Relaxed structures from a DFT study of an O vacancy holding one H in amorphous In-Ga-Zn oxide (In:Ga:Zn = 2:3:1)

They can include metastable forms and reference structures, such as a clean host or a free molecule. Learned potentials proposed many of the starting structures, and made any amorphous part.

A periodic cell (Ga36HIn24O101Zn12, charge +1), relaxed in r2SCAN:
174
Lattice="13.1329 0 0 0 13.1329 0 0 0 13.1329" pbc="T T T"
In 2.348 3.37 0.015
O 9.582 3.797 0.25
Ga 5.006 9.115 0.342
Ga 4.079 12.276 0.298
O 3.726 1.862 0.368
Ga 9.986 1.94 0.429
In 7.432 3.738 0.494
In 7.359 7.222 0.48
O 12.524 9.154 0.549
O 10.276 11.55 0.643
O 0.505 0.081 0.689
Ga 7.115 0.123 0.799
Ga 12.793 1.663 0.942
O 11.774 5.382 0.853
O 3.603 5.121 0.98
In 8.236 10.349 1.017
O 8.261 1.549 1.169
Zn 2.644 6.772 1.22
In 12.594 7.277 1.193
O 2.149 10.65 1.355
O 0.766 3.024 1.486
O 6.503 9.001 1.478
O 9.171 6.724 1.582
O 3.79 8.38 1.647
O 11.155 1.014 1.672
Ga 10 5.024 1.692
O 5.799 3.236 1.801
O 7.197 11.817 1.947
Ga 4.469 1.621 2.026
O 3.724 12.832 2.016
O 6.12 6.414 2.151
Ga 11.056 12.262 2.157
O 0.977 6.258 2.265
In 1.42 12.358 2.394
O 6.044 0.784 2.529
O 8.302 4.28 2.49
Zn 12.993 4.499 2.507
Ga 2.875 9.659 2.713
In 4.628 4.746 2.769
O 9.306 9.886 2.752
O 12.557 11.321 2.752
Zn 5.461 8.108 2.966
Zn 9.817 8.069 2.955
In 7.294 2.378 3.181
O 11.838 8.08 3.217
O 3.57 2.695 3.25
O 11.098 4.881 3.259
In 5.615 11.923 3.29
O 1.43 8.826 3.531
In 7.582 5.936 3.629
O 9.842 12.454 3.577
O 0.952 0.84 3.651
O 4.266 10.299 3.7
Ga 1.834 2.415 3.821
O 3.391 6.329 3.848
Ga 12.802 9.715 3.769
Ga 1.667 6.977 3.851
O 0.948 3.953 4.063
Ga 8.832 10.913 4.191
O 8.924 2.172 4.347
O 5.839 4.979 4.42
O 8.836 7.354 4.443
O 1.916 11.66 4.406
Zn 11.823 6.583 4.489
Ga 10.115 0.849 4.588
O 6.995 10.786 4.579
O 11.497 2.141 4.848
In 10.207 3.84 4.93
O 5.765 7.943 4.858
O 6.141 2.443 5.001
O 4.694 12.68 4.992
O 0.55 6.455 5.172
Ga 1.385 0.053 5.446
Ga 3.469 11.35 5.389
O 8.324 4.776 5.456
O 12.648 10.142 5.506
In 4.496 1.469 5.615
O 2.403 1.729 5.644
In 4.62 6.268 5.603
Ga 6.047 9.581 5.643
Ga 0.983 4.746 5.709
O 9.695 10.572 5.772
O 11.069 5.625 5.94
Ga 6.754 3.884 5.995
Zn 9.262 6.433 6.1
O 10.399 0.207 6.29
In 11.518 11.596 6.33
O 4.353 10.042 6.388
O 2.622 4.493 6.544
O 13.065 0.278 6.552
Ga 11.62 1.756 6.671
Zn 8.879 9.264 6.762
O 0.046 3.572 6.871
O 2.531 12.267 6.869
O 5.672 5.048 6.958
O 3.49 7.176 7.08
O 10.416 3.357 7.155
O 7.002 9.441 7.224
Zn 1.83 2.727 7.303
O 7.441 2.65 7.414
O 9.434 7.681 7.504
Ga 3.625 8.9 7.615
O 4.74 1.276 7.689
In 11.887 4.934 7.828
Zn 1.351 11.098 7.911
O 0.498 6.268 8.025
O 1.867 9.262 8.036
Ga 8.927 3.41 8.211
In 2.587 5.678 8.295
O 12.552 11.498 8.315
O 11.649 1.414 8.457
O 8.312 5.114 8.547
Ga 13.013 0.21 8.64
Ga 6.224 1.867 8.61
Ga 0.76 7.96 8.701
O 1.417 1.408 8.778
In 3.396 0.245 8.929
In 6.27 5.474 8.866
Ga 9.011 6.769 9.031
Ga 6.574 9.011 8.956
O 4.718 8.898 9.13
O 10.8 5.933 9.246
O 2.413 3.796 9.321
O 7.163 7.319 9.396
O 5.848 3.485 9.452
O 4.329 5.747 9.641
O 12.474 8.713 9.567
O 1.973 11.954 9.656
O 7.034 0.662 9.846
O 9.267 2.712 9.888
O 4.677 11.817 9.876
O 1.953 7.131 10.012
Ga 1.079 2.771 10.141
Ga 4.12 3.619 10.063
Zn 12.169 10.665 10.053
O 12.502 3.563 10.161
Ga 11.438 7.344 10.229
O 7.414 10.154 10.175
O 4.143 1.676 10.402
In 11.174 1.875 10.444
O 9.692 7.907 10.413
O 12.462 0.187 10.509
In 3.971 7.689 10.685
Ga 3.243 11.06 10.744
Ga 8.061 1.77 10.912
Ga 8.91 9.435 11.047
In 6.374 11.935 11.016
O 10.353 10.662 11.087
O 2.89 9.412 11.413
O 12.419 6.538 11.541
Ga 1.17 6.489 11.558
O 1.417 1.98 11.736
O 0.049 10.954 11.738
O 9.601 1.062 11.837
In 0.933 12.995 11.763
O 4.264 3.842 11.898
H 3.432 6.248 11.957
Zn 9.701 12.28 11.992
Ga 4.972 1.915 12.062
O 6.814 2.471 12.052
In 12.209 4.446 12.143
O 1.193 4.741 12.083
O 2.795 12.203 12.161
O 5.331 7.701 12.342
O 7.84 12.033 12.496
Ga 4.787 5.523 12.63
O 11.742 2.424 12.669
O 6.643 5.437 12.692
O 8.479 8.875 12.736
O 5.568 0.2 12.762
In 1.303 9.667 12.829
Zn 11.536 10.453 12.803
O 5.021 10.786 12.801
O 1.448 7.546 13.036

A periodic cell (Ga36HIn24O101Zn12, charge +1), relaxed in HSE06:
174
Lattice="13.1329 0 0 0 13.1329 0 0 0 13.1329" pbc="T T T"
In 2.363 3.371 0.016
O 9.577 3.785 0.272
Ga 5.003 9.104 0.337
Ga 4.088 12.284 0.279
O 3.757 1.893 0.364
Ga 9.979 1.934 0.431
In 7.439 3.747 0.508
In 7.386 7.218 0.503
O 12.512 9.117 0.5
O 0.505 0.094 0.694
O 10.27 11.541 0.652
Ga 7.11 0.122 0.796
O 11.779 5.394 0.847
Ga 12.785 1.669 0.936
O 3.629 5.143 0.983
In 8.226 10.347 1.025
O 8.258 1.534 1.169
Zn 2.643 6.777 1.205
In 12.599 7.274 1.204
O 2.113 10.642 1.349
O 0.749 3.039 1.444
O 6.505 8.988 1.455
O 9.197 6.721 1.557
O 3.787 8.39 1.65
O 11.152 1.006 1.662
Ga 10.012 5.023 1.689
O 5.825 3.242 1.819
O 7.153 11.804 1.922
Ga 4.469 1.615 2.025
O 3.723 12.839 1.99
O 6.141 6.419 2.164
Ga 11.044 12.265 2.163
O 0.982 6.271 2.27
In 1.411 12.36 2.384
O 6.039 0.783 2.542
O 8.317 4.275 2.499
Zn 13.016 4.489 2.509
Ga 2.864 9.669 2.702
O 12.545 11.316 2.738
In 4.63 4.742 2.77
O 9.273 9.887 2.764
Zn 9.813 8.071 2.942
Zn 5.468 8.108 2.961
In 7.279 2.374 3.192
O 3.562 2.726 3.196
O 11.84 8.088 3.209
O 11.106 4.863 3.254
In 5.613 11.923 3.29
O 1.433 8.828 3.537
In 7.582 5.904 3.627
O 9.84 12.454 3.591
O 0.988 0.839 3.654
O 4.259 10.312 3.681
Ga 12.806 9.723 3.768
Ga 1.878 2.404 3.853
O 3.396 6.327 3.867
Ga 1.678 6.981 3.855
O 0.963 3.926 4.066
Ga 8.835 10.912 4.212
O 8.897 2.161 4.357
O 5.834 4.984 4.416
O 8.831 7.32 4.405
O 1.911 11.646 4.365
Zn 11.833 6.564 4.462
Ga 10.089 0.845 4.611
O 6.996 10.801 4.59
O 11.461 2.14 4.855
In 10.19 3.836 4.924
O 5.769 7.97 4.859
O 6.108 2.451 5.015
O 4.693 12.656 4.99
O 0.552 6.432 5.154
Ga 1.391 0.036 5.436
Ga 3.454 11.33 5.362
O 8.32 4.763 5.46
O 12.63 10.166 5.493
O 2.447 1.712 5.642
In 4.651 6.298 5.593
In 4.531 1.409 5.678
Ga 0.989 4.731 5.701
Ga 6.04 9.603 5.652
O 9.693 10.584 5.796
O 11.051 5.627 5.916
Ga 6.749 3.883 6.002
Zn 9.258 6.45 6.077
O 10.406 0.203 6.302
In 11.521 11.603 6.345
O 4.33 10.022 6.372
O 13.075 0.295 6.547
O 2.598 4.464 6.57
Ga 11.618 1.763 6.674
Zn 8.856 9.309 6.816
O 2.509 12.242 6.812
O 0.027 3.576 6.858
O 5.694 5.081 6.945
O 3.494 7.158 7.073
O 10.412 3.367 7.156
O 6.976 9.481 7.245
Zn 1.81 2.71 7.291
O 7.437 2.657 7.429
O 9.388 7.688 7.491
Ga 3.614 8.882 7.607
O 4.762 1.227 7.731
In 11.879 4.961 7.779
Zn 1.369 11.095 7.903
O 0.5 6.27 8.008
O 1.858 9.247 8.022
Ga 8.929 3.417 8.219
In 2.578 5.67 8.287
O 12.565 11.512 8.317
O 11.661 1.419 8.458
Ga 13.027 0.223 8.636
Ga 6.233 1.876 8.634
O 8.304 5.107 8.589
Ga 0.754 7.953 8.697
O 1.437 1.414 8.783
In 6.264 5.48 8.858
In 3.416 0.272 9.009
Ga 9.001 6.771 9.021
Ga 6.552 9.013 8.967
O 4.698 8.886 9.13
O 10.803 5.95 9.195
O 5.831 3.5 9.437
O 2.41 3.814 9.355
O 7.15 7.322 9.377
O 4.324 5.752 9.626
O 12.467 8.698 9.565
O 2.013 11.953 9.631
O 7.044 0.674 9.865
O 9.281 2.697 9.884
O 4.69 11.825 9.911
O 1.939 7.122 10.004
Zn 12.172 10.654 10.049
Ga 4.12 3.661 10.081
Ga 1.09 2.768 10.155
O 12.516 3.541 10.201
Ga 11.434 7.325 10.222
O 7.414 10.144 10.181
O 4.158 1.707 10.422
In 11.186 1.878 10.442
O 9.687 7.894 10.41
O 12.496 0.215 10.505
In 3.94 7.684 10.682
Ga 3.248 11.059 10.754
Ga 8.081 1.775 10.924
In 6.392 11.938 11.013
Ga 8.91 9.422 11.051
O 10.347 10.654 11.085
O 2.866 9.414 11.402
O 12.422 6.499 11.507
Ga 1.167 6.48 11.554
O 1.439 1.976 11.744
O 0.048 10.963 11.741
O 9.612 1.056 11.837
In 0.929 13.001 11.784
O 4.292 3.873 11.908
H 3.409 6.236 11.938
Zn 9.692 12.271 12.002
Ga 4.999 1.943 12.069
O 6.836 2.489 12.058
O 1.208 4.743 12.106
In 12.242 4.429 12.166
O 2.794 12.219 12.15
O 5.287 7.676 12.343
O 7.832 12.031 12.496
Ga 4.807 5.558 12.641
O 11.731 2.425 12.673
O 6.664 5.453 12.722
O 8.473 8.882 12.742
O 5.575 0.209 12.759
In 1.287 9.659 12.82
Zn 11.528 10.448 12.804
O 4.996 10.774 12.797
O 1.439 7.544 13.025

A periodic cell (Ga36HIn24O101Zn12, charge +1), relaxed in r2SCAN:
174
Lattice="13.1329 0 0 0 13.1329 0 0 0 13.1329" pbc="T T T"
O 3.828 1.857 0.287
O 9.582 3.737 0.297
O 12.584 8.897 0.282
Ga 9.965 1.887 0.439
In 7.46 3.703 0.531
Ga 3.958 12.495 0.472
Ga 5.073 9.465 0.563
O 0.48 0.07 0.666
In 7.582 7.185 0.656
O 10.303 11.497 0.654
Ga 7.076 0.022 0.817
Ga 12.789 1.652 0.905
O 3.656 5.131 0.895
O 11.809 5.25 0.875
In 8.317 10.338 1.054
O 8.216 1.505 1.159
Zn 2.695 6.803 1.16
O 4.948 11.146 1.237
In 12.295 7.228 1.311
O 0.788 3.009 1.417
O 2.03 10.619 1.373
O 6.598 8.92 1.479
O 9.465 6.753 1.56
O 11.151 0.993 1.66
O 3.866 8.395 1.668
O 5.818 3.219 1.825
Ga 10.024 4.941 1.753
Ga 4.396 1.661 2.042
O 3.325 0.042 2.066
O 0.971 6.364 2.1
O 7.524 11.89 2.119
O 6.193 6.371 2.179
Ga 11.054 12.246 2.168
O 5.937 0.674 2.407
In 1.34 12.382 2.431
O 8.315 4.325 2.507
Zn 13.051 4.495 2.451
In 4.596 4.733 2.748
Ga 2.87 9.678 2.688
O 12.546 11.264 2.713
O 9.367 9.841 2.795
Zn 5.385 7.988 2.991
In 7.274 2.25 3.146
Zn 9.795 8.039 3.116
O 3.522 2.804 3.198
In 5.661 11.739 3.2
O 11.141 4.87 3.302
O 11.827 8.076 3.266
O 1.423 8.843 3.531
O 9.927 12.41 3.639
O 0.867 0.871 3.716
Ga 1.652 6.996 3.745
Ga 1.823 2.407 3.825
In 7.51 5.862 3.771
O 3.374 6.324 3.764
Ga 12.836 9.724 3.809
O 4.18 10.232 3.811
O 0.973 3.983 4.02
Ga 8.815 10.901 4.187
O 8.95 2.156 4.264
O 5.762 4.885 4.44
O 1.868 11.671 4.448
Zn 11.825 6.555 4.536
O 8.781 7.292 4.524
Ga 10.117 0.83 4.605
O 6.98 10.641 4.551
O 11.492 2.119 4.894
O 5.715 7.822 4.875
O 4.721 12.611 4.885
O 6.177 2.349 4.98
In 10.225 3.821 4.957
O 0.57 6.475 5.097
Ga 3.473 11.312 5.356
Ga 1.372 0.063 5.473
O 8.318 4.709 5.493
O 12.602 10.118 5.532
In 4.53 1.357 5.588
O 2.445 1.736 5.632
In 4.505 6.118 5.63
Ga 6.013 9.471 5.648
Ga 1.044 4.795 5.668
O 9.647 10.569 5.8
Ga 6.757 3.785 6.018
O 11.058 5.617 5.98
Zn 9.242 6.378 6.192
O 10.353 0.191 6.322
O 4.382 10.06 6.434
In 11.485 11.572 6.369
O 2.72 4.599 6.452
O 13.038 0.239 6.571
Ga 11.571 1.691 6.707
Zn 8.856 9.236 6.781
O 0.142 3.653 6.854
O 2.57 12.29 6.883
O 5.692 4.965 6.971
O 3.508 7.171 7.086
O 10.458 3.343 7.18
O 6.976 9.315 7.227
Zn 1.892 2.783 7.274
O 7.511 2.586 7.404
O 9.456 7.674 7.55
Ga 3.643 8.89 7.617
O 4.81 1.263 7.651
In 11.946 4.939 7.845
O 0.53 6.3 8.023
O 1.87 9.277 7.964
Zn 1.385 11.118 7.955
Ga 8.96 3.404 8.228
In 2.629 5.689 8.319
O 12.566 11.474 8.35
O 11.65 1.386 8.485
O 8.345 5.115 8.509
Ga 6.279 1.838 8.602
Ga 13.034 0.191 8.662
O 1.411 1.419 8.703
Ga 0.815 7.986 8.718
In 3.398 0.286 8.843
In 6.285 5.463 8.87
Ga 6.564 8.94 8.982
Ga 9.047 6.748 9.076
O 4.716 8.826 9.133
O 2.444 3.733 9.215
O 10.846 5.907 9.284
O 5.97 3.437 9.484
O 7.195 7.275 9.473
O 4.339 5.591 9.641
O 12.523 8.694 9.62
O 1.956 12.117 9.683
O 7.086 0.631 9.85
O 4.694 11.854 9.818
O 9.295 2.716 9.916
Ga 4.185 3.647 9.988
O 2.043 7.083 9.976
Ga 1.119 2.731 10.081
O 7.494 10.131 10.102
Zn 12.195 10.648 10.1
O 12.557 3.551 10.154
O 4.178 1.688 10.335
Ga 11.486 7.325 10.263
O 12.502 0.211 10.525
In 11.2 1.866 10.47
O 9.734 7.863 10.466
Ga 3.263 11.139 10.694
Ga 8.083 1.768 10.921
In 3.796 8.074 10.886
O 2.366 9.605 10.914
In 6.44 11.89 10.894
Ga 8.936 9.401 11.056
O 10.362 10.633 11.11
Ga 1.201 6.509 11.527
O 12.477 6.522 11.588
O 1.469 1.964 11.693
O 4.285 3.842 11.844
O 13.125 11.005 11.812
In 0.978 12.968 11.76
O 9.588 1.009 11.855
O 4.957 9.543 11.914
Ga 5.032 1.832 11.978
Zn 9.683 12.226 12.01
O 6.825 2.462 12.06
In 12.313 4.41 12.136
O 1.286 4.771 12.075
H 4.61 6.845 12.104
O 2.851 12.094 12.239
O 7.796 11.918 12.514
O 11.736 2.41 12.642
Ga 4.934 5.36 12.627
O 5.548 0.072 12.677
O 6.777 5.498 12.743
O 2.087 7.634 12.671
O 8.531 8.847 12.761
In 1.333 9.676 12.76
Zn 11.569 10.388 12.865
In 2.392 3.331 13.094

A periodic cell (Ga36HIn24O101Zn12, charge +1), relaxed in HSE06:
174
Lattice="13.1329 0 0 0 13.1329 0 0 0 13.1329" pbc="T T T"
O 3.846 1.896 0.293
O 9.576 3.729 0.303
O 12.581 8.882 0.267
Ga 9.955 1.883 0.437
In 7.462 3.701 0.536
Ga 3.963 12.497 0.468
Ga 5.062 9.459 0.572
O 0.477 0.08 0.676
In 7.572 7.184 0.653
O 10.296 11.478 0.664
Ga 7.066 0.026 0.808
Ga 12.772 1.653 0.9
O 3.678 5.136 0.904
O 11.807 5.284 0.866
Zn 2.705 6.801 1.148
In 8.308 10.331 1.061
O 8.206 1.499 1.155
O 4.921 11.138 1.243
In 12.343 7.231 1.322
O 0.756 3.029 1.372
O 2.008 10.616 1.379
O 6.594 8.915 1.467
O 11.139 0.98 1.648
O 9.43 6.737 1.554
Ga 10.029 4.944 1.739
O 3.861 8.398 1.682
O 5.838 3.224 1.842
O 3.314 0.059 2.042
Ga 4.398 1.664 2.042
O 0.988 6.368 2.116
O 7.494 11.881 2.09
O 6.204 6.374 2.184
Ga 11.041 12.242 2.172
O 5.931 0.676 2.418
In 1.341 12.393 2.433
O 8.33 4.301 2.503
Zn 13.06 4.482 2.458
Ga 2.868 9.686 2.687
O 12.539 11.271 2.716
In 4.604 4.732 2.754
O 9.338 9.84 2.806
Zn 5.405 7.987 2.993
Zn 9.792 8.036 3.084
In 7.263 2.239 3.151
O 3.523 2.82 3.174
In 5.659 11.739 3.195
O 11.143 4.846 3.288
O 11.828 8.076 3.25
O 1.425 8.845 3.534
O 9.912 12.408 3.643
O 0.899 0.88 3.725
In 7.529 5.825 3.739
O 3.383 6.317 3.788
Ga 1.672 7.002 3.756
Ga 12.84 9.732 3.806
O 4.174 10.251 3.805
Ga 1.862 2.405 3.863
O 0.989 3.967 4.026
Ga 8.821 10.894 4.21
O 8.925 2.138 4.273
O 5.772 4.906 4.433
O 1.865 11.677 4.437
Zn 11.841 6.535 4.508
O 8.776 7.263 4.476
Ga 10.091 0.819 4.621
O 6.981 10.666 4.562
O 11.459 2.108 4.904
In 10.216 3.811 4.947
O 5.706 7.861 4.885
O 4.721 12.607 4.878
O 6.152 2.367 4.984
O 0.577 6.462 5.086
Ga 3.467 11.316 5.347
Ga 1.378 0.063 5.477
O 8.327 4.698 5.484
O 12.585 10.131 5.52
In 4.557 1.326 5.624
O 2.479 1.731 5.642
In 4.546 6.153 5.626
Ga 1.065 4.792 5.662
Ga 6.005 9.503 5.659
O 9.651 10.576 5.823
Ga 6.765 3.791 6.015
O 11.047 5.615 5.951
Zn 9.244 6.4 6.149
O 10.355 0.177 6.33
O 4.363 10.06 6.429
In 11.492 11.572 6.383
O 2.716 4.586 6.473
O 13.04 0.245 6.569
Ga 11.553 1.685 6.713
O 0.14 3.674 6.847
Zn 8.836 9.276 6.832
O 2.567 12.291 6.865
O 5.724 4.995 6.955
O 3.511 7.165 7.078
O 10.459 3.348 7.177
O 6.956 9.363 7.246
Zn 1.884 2.792 7.281
O 7.516 2.591 7.407
O 9.414 7.673 7.532
Ga 3.637 8.881 7.612
O 4.833 1.217 7.671
In 11.944 4.971 7.792
O 0.542 6.304 8.022
O 1.872 9.272 7.971
Zn 1.399 11.12 7.952
Ga 8.969 3.404 8.232
In 2.632 5.686 8.313
O 12.575 11.486 8.353
O 11.653 1.389 8.489
Ga 6.295 1.834 8.604
O 8.34 5.097 8.556
Ga 13.039 0.203 8.66
O 1.423 1.418 8.705
Ga 0.82 7.983 8.722
In 3.409 0.293 8.871
In 6.283 5.451 8.865
Ga 6.548 8.938 8.989
Ga 9.038 6.745 9.059
O 4.702 8.822 9.132
O 2.435 3.736 9.23
O 10.852 5.924 9.229
O 7.182 7.27 9.446
O 5.957 3.428 9.465
O 4.34 5.571 9.609
O 12.521 8.68 9.616
O 1.979 12.117 9.67
O 7.101 0.632 9.853
O 9.305 2.693 9.91
O 4.702 11.856 9.851
Ga 4.18 3.649 9.985
O 2.052 7.087 9.979
Ga 1.123 2.719 10.09
O 7.492 10.119 10.108
Zn 12.196 10.636 10.097
O 12.569 3.53 10.199
Ga 11.482 7.308 10.249
O 4.18 1.69 10.343
O 12.529 0.236 10.523
In 11.209 1.872 10.473
O 9.729 7.849 10.455
Ga 3.258 11.153 10.708
Ga 8.096 1.766 10.928
In 3.781 8.093 10.888
O 2.366 9.621 10.943
In 6.462 11.897 10.874
Ga 8.934 9.384 11.06
O 10.356 10.62 11.111
Ga 1.201 6.507 11.522
O 12.484 6.49 11.549
O 1.484 1.957 11.699
O 4.287 3.848 11.836
O 13.122 11.009 11.816
In 0.97 12.971 11.779
O 9.594 1.003 11.856
O 4.949 9.507 11.929
Ga 5.037 1.846 11.981
Zn 9.672 12.214 12.024
O 6.834 2.468 12.056
O 1.3 4.782 12.1
H 4.592 6.832 12.078
In 12.343 4.399 12.163
O 2.844 12.116 12.241
O 7.782 11.924 12.499
O 11.723 2.415 12.646
Ga 4.934 5.357 12.628
O 5.543 0.086 12.69
O 2.062 7.638 12.675
O 6.772 5.497 12.762
O 8.524 8.85 12.767
In 1.319 9.678 12.767
Zn 11.559 10.373 12.857
In 2.391 3.326 13.092

A periodic cell (Ga36HIn24O101Zn12, net moment 1 μB), relaxed in r2SCAN:
174
Lattice="13.1329 0 0 0 13.1329 0 0 0 13.1329" pbc="T T T"
O 9.548 3.772 0.25
O 3.794 1.911 0.311
Ga 9.933 1.913 0.429
O 12.511 9.061 0.447
Ga 5.108 9.498 0.365
In 7.403 3.768 0.498
Ga 3.966 12.434 0.508
O 0.446 0.027 0.609
In 7.474 7.226 0.582
O 10.29 11.533 0.63
Ga 7.075 0.05 0.837
Ga 12.775 1.621 0.834
O 11.796 5.308 0.847
O 3.633 5.175 0.855
In 8.315 10.363 1.016
O 8.198 1.536 1.161
Zn 2.699 6.828 1.202
In 12.579 7.228 1.184
O 0.732 2.997 1.386
O 6.58 8.983 1.43
O 1.978 10.64 1.4
O 4.811 11.046 1.354
O 9.292 6.724 1.543
O 11.135 1.007 1.632
O 3.833 8.421 1.596
Ga 10.003 4.982 1.701
O 5.797 3.233 1.808
Ga 4.375 1.665 2.048
O 3.306 0.055 2.07
O 7.482 11.885 2.108
Ga 11.041 12.262 2.149
O 1.003 6.234 2.212
O 6.159 6.403 2.157
In 1.312 12.395 2.418
O 5.918 0.692 2.458
O 8.288 4.3 2.483
Zn 13.009 4.458 2.462
In 4.601 4.765 2.711
Ga 2.904 9.701 2.654
O 12.52 11.3 2.744
O 9.36 9.835 2.752
Zn 5.381 8.064 2.917
Zn 9.848 8.024 2.989
In 7.253 2.288 3.134
O 3.494 2.84 3.175
O 11.862 8.027 3.192
In 5.636 11.729 3.211
O 11.101 4.842 3.258
O 1.432 8.823 3.482
O 9.886 12.414 3.605
O 0.861 0.861 3.72
In 7.529 5.899 3.703
Ga 12.821 9.686 3.737
Ga 1.827 2.39 3.835
O 3.386 6.328 3.783
Ga 1.66 6.99 3.796
O 4.17 10.178 3.872
O 0.911 3.923 4.046
Ga 8.806 10.881 4.152
O 8.904 2.14 4.292
O 5.788 4.908 4.409
O 8.843 7.297 4.45
O 1.87 11.663 4.448
Zn 11.838 6.536 4.478
O 6.973 10.638 4.544
Ga 10.084 0.816 4.594
O 5.734 7.838 4.816
O 11.46 2.107 4.867
In 10.195 3.809 4.921
O 4.714 12.567 4.923
O 6.136 2.369 4.973
O 0.571 6.452 5.138
Ga 3.448 11.274 5.387
Ga 1.377 0.039 5.473
O 8.309 4.729 5.47
O 12.577 10.061 5.472
In 4.542 1.318 5.617
O 2.453 1.704 5.631
In 4.545 6.17 5.598
Ga 5.979 9.475 5.624
Ga 1.015 4.749 5.675
O 9.64 10.559 5.767
O 11.078 5.589 5.937
Ga 6.736 3.814 5.982
Zn 9.278 6.395 6.117
O 10.366 0.158 6.296
In 11.503 11.54 6.311
O 2.684 4.55 6.468
O 4.368 10.03 6.479
O 13.035 0.246 6.556
Ga 11.57 1.683 6.677
Zn 8.833 9.23 6.737
O 0.121 3.589 6.868
O 5.672 4.992 6.949
O 2.546 12.253 6.907
O 3.53 7.153 7.112
O 10.427 3.327 7.155
O 6.955 9.287 7.195
Zn 1.89 2.723 7.282
O 7.464 2.595 7.395
O 9.42 7.659 7.509
O 4.756 1.261 7.68
Ga 3.656 8.867 7.686
In 11.919 4.892 7.824
O 0.512 6.261 8.027
O 1.884 9.237 8.042
Zn 1.423 11.092 8.057
Ga 8.932 3.384 8.208
In 2.595 5.657 8.294
O 12.573 11.455 8.313
O 11.618 1.365 8.461
O 8.309 5.086 8.529
Ga 13.002 0.176 8.626
Ga 6.247 1.822 8.601
O 1.414 1.355 8.734
Ga 0.794 7.944 8.724
In 3.407 0.174 8.898
In 6.259 5.449 8.854
Ga 9.01 6.734 9.033
Ga 6.58 8.953 8.962
O 2.426 3.71 9.216
O 10.808 5.895 9.222
O 4.734 8.805 9.21
O 5.883 3.445 9.437
O 7.166 7.265 9.451
O 12.495 8.675 9.586
O 4.315 5.663 9.66
O 4.727 11.842 9.705
O 2.036 11.931 9.781
O 7.061 0.643 9.852
O 9.276 2.701 9.894
Ga 4.132 3.559 9.997
O 1.987 7.052 10.018
O 7.552 10.138 10.024
Ga 1.086 2.703 10.089
O 12.523 3.525 10.123
Zn 12.179 10.641 10.054
Ga 11.445 7.305 10.207
O 4.165 1.639 10.374
O 9.707 7.857 10.415
O 12.501 0.174 10.502
In 11.18 1.833 10.451
In 3.958 7.682 10.835
Ga 8.057 1.771 10.917
Ga 3.53 10.975 10.853
In 6.415 11.837 10.929
Ga 8.948 9.409 11.014
O 10.365 10.653 11.076
O 2.724 9.37 11.275
Ga 1.125 6.472 11.534
O 12.392 6.493 11.541
O 1.438 1.929 11.693
O 0.032 10.936 11.735
In 1.034 12.897 11.69
O 9.568 1.028 11.844
O 4.215 3.84 11.82
O 5.156 10.372 11.865
Ga 5.007 1.822 12.024
O 6.797 2.496 12.04
O 1.218 4.716 12.016
Zn 9.668 12.246 11.986
In 12.235 4.401 12.118
O 2.886 12.09 12.245
Ga 4.797 5.454 12.492
H 5.107 7.967 12.484
O 7.812 11.973 12.523
O 11.695 2.407 12.609
O 6.649 5.546 12.676
O 8.486 8.875 12.705
O 5.536 0.113 12.782
In 1.309 9.653 12.805
Zn 11.563 10.456 12.808
O 1.515 7.513 12.978
In 2.344 3.334 13.09
